Relaxed structures: Cmc21 Rb2Se3(010) on Fd-3m Si(100)

1 cell of Rb2Se3(010) on 4 of Si(100), with [001] along [011]; the film is strained by −1.6% and −2.5% in the plane and +2.0% along its normal. The learned potential PET-MAD placed the film on the substrate, for up to three pairs of terminations. DFT then relaxed up to 6 Å on each side of the interface, with the rest of the substrate held and the rest of the film rigid, and the same atoms of each slab alone.

The interface (8 H, 20 Rb, 30 Se and 68 Si atoms), relaxed in r2SCAN+rVV10:
126
Lattice="7.6806 0 0 0 7.6806 0 0 0 64" pbc="T T F"
H 1.923 1.66 6.523
H 5.763 1.66 6.523
H 1.923 5.5 6.523
H 5.763 5.5 6.523
H 1.915 3.691 7.673
H 5.755 3.691 7.673
H 1.915 7.531 7.673
H 5.755 7.531 7.673
Si 1.92 2.223 7.897
Si 5.76 2.223 7.897
Si 1.92 6.063 7.897
Si 5.76 6.063 7.897
Si 3.839 1.895 9.188
Si 7.679 1.895 9.188
Si 3.839 5.736 9.188
Si 7.679 5.736 9.188
Si 0 3.818 10.544
Si 3.841 3.818 10.544
Si 0 7.658 10.544
Si 3.841 7.658 10.544
Si 1.92 0.002 11.9
Si 5.76 0.002 11.9
Si 1.92 3.842 11.9
Si 5.76 3.842 11.9
Si 1.92 1.92 13.255
Si 5.76 1.92 13.255
Si 1.92 5.76 13.255
Si 5.76 5.76 13.255
Si 0 1.92 14.613
Si 3.84 1.92 14.613
Si 0 5.76 14.613
Si 3.84 5.76 14.613
Si 0 0 15.97
Si 3.84 0 15.97
Si 0 3.84 15.97
Si 3.84 3.84 15.97
Si 1.92 0 17.328
Si 5.76 0 17.328
Si 1.92 3.84 17.328
Si 5.76 3.84 17.328
Si 1.92 1.92 18.686
Si 5.76 1.92 18.686
Si 1.92 5.76 18.686
Si 5.76 5.76 18.686
Si 0 1.92 20.044
Si 3.84 1.92 20.044
Si 0 5.76 20.044
Si 3.84 5.76 20.044
Si 0 0 21.401
Si 3.84 0 21.401
Si 0 3.84 21.401
Si 3.84 3.84 21.401
Si 1.92 0 22.759
Si 5.76 0 22.759
Si 1.92 3.84 22.759
Si 5.76 3.84 22.759
Si 1.92 1.92 24.117
Si 5.76 1.92 24.117
Si 1.92 5.76 24.117
Si 5.76 5.76 24.117
Si 7.672 1.911 25.42
Si 7.672 5.766 25.421
Si 3.853 1.913 25.549
Si 3.853 5.765 25.55
Si 0.012 3.839 26.72
Si 0.013 7.679 26.752
Si 3.85 3.839 26.953
Si 3.841 7.679 26.977
Si 1.823 3.838 28.182
Si 5.881 3.839 28.225
Si 1.819 7.678 28.223
Si 5.866 7.678 28.27
Si 6.675 1.931 29.384
Si 6.675 5.745 29.384
Si 1.397 1.937 29.517
Si 1.398 5.739 29.517
Se 5.749 1.888 31.608
Se 5.749 5.784 31.61
Rb 2.906 3.835 31.929
Rb 0.941 7.676 32.119
Se 6.838 3.836 32.545
Se 3.479 7.671 34.194
Se 2.167 1.92 34.79
Se 2.179 5.733 34.79
Rb 6.932 7.653 35.394
Rb 4.893 3.815 35.605
Rb 1.043 3.828 37.373
Rb 3.157 7.668 37.56
Se 6.048 1.852 38.267
Se 6.007 5.784 38.279
Se 7.412 7.649 38.8
Se 3.57 3.812 39.691
Se 2.167 1.948 40.213
Se 2.205 5.694 40.225
Rb 6.997 3.83 40.933
Rb 4.883 7.669 41.114
Rb 1.043 7.669 42.89
Rb 3.157 3.828 43.078
Se 6.007 1.943 43.796
Se 6.048 5.692 43.785
Se 7.412 3.809 44.318
Se 3.57 7.652 45.209
Se 2.205 1.854 45.742
Se 2.167 5.788 45.731
Rb 6.997 7.67 46.45
Rb 4.883 3.829 46.632
Rb 1.043 3.828 48.408
Rb 3.157 7.668 48.595
Se 6.048 1.852 49.303
Se 6.007 5.784 49.314
Se 7.412 7.649 49.836
Se 3.57 3.812 50.726
Se 2.167 1.948 51.248
Se 2.205 5.694 51.26
Rb 6.997 3.83 51.968
Rb 4.883 7.669 52.15
Rb 1.081 7.661 53.928
Rb 3.129 3.819 54.08
Se 6.024 1.942 54.851
Se 6.021 5.712 54.851
Se 7.421 3.828 55.356
Se 3.534 7.675 56.327
Se 2.158 1.885 56.805
Se 2.166 5.777 56.794
Rb 7.136 7.663 57.424
Rb 4.761 3.821 57.502

The strained slab of Cmc21 Rb2Se3(010) alone (20 Rb and 30 Se atoms), relaxed in r2SCAN+rVV10:
50
Lattice="7.6806 0 0 0 7.6806 0 0 0 40.32" pbc="T T F"
Rb 3.279 3.814 7.51
Rb 0.944 7.657 7.45
Se 5.997 1.926 8.123
Se 5.993 5.709 8.118
Se 7.385 3.82 8.576
Se 3.601 7.657 9.595
Se 2.186 1.852 10.089
Se 2.189 5.779 10.088
Rb 6.968 7.648 10.832
Rb 4.942 3.81 10.968
Rb 1.045 3.82 12.77
Rb 3.159 7.66 12.957
Se 6.049 1.843 13.665
Se 6.009 5.775 13.676
Se 7.414 7.64 14.198
Se 3.572 3.803 15.089
Se 2.169 1.939 15.611
Se 2.206 5.686 15.622
Rb 6.998 3.821 16.33
Rb 4.885 7.661 16.512
Rb 1.045 7.66 18.288
Rb 3.159 3.819 18.475
Se 6.009 1.935 19.194
Se 6.049 5.683 19.183
Se 7.414 3.8 19.715
Se 3.572 7.644 20.606
Se 2.206 1.845 21.14
Se 2.169 5.779 21.128
Rb 6.998 7.661 21.848
Rb 4.885 3.82 22.03
Rb 1.045 3.82 23.806
Rb 3.159 7.66 23.993
Se 6.049 1.843 24.7
Se 6.009 5.775 24.712
Se 7.414 7.64 25.233
Se 3.572 3.803 26.124
Se 2.169 1.939 26.646
Se 2.206 5.686 26.657
Rb 6.998 3.821 27.365
Rb 4.885 7.661 27.547
Rb 1.083 7.652 29.326
Rb 3.131 3.811 29.478
Se 6.026 1.934 30.248
Se 6.023 5.703 30.248
Se 7.423 3.819 30.753
Se 3.536 7.666 31.724
Se 2.16 1.877 32.203
Se 2.168 5.768 32.191
Rb 7.138 7.655 32.821
Rb 4.763 3.812 32.9
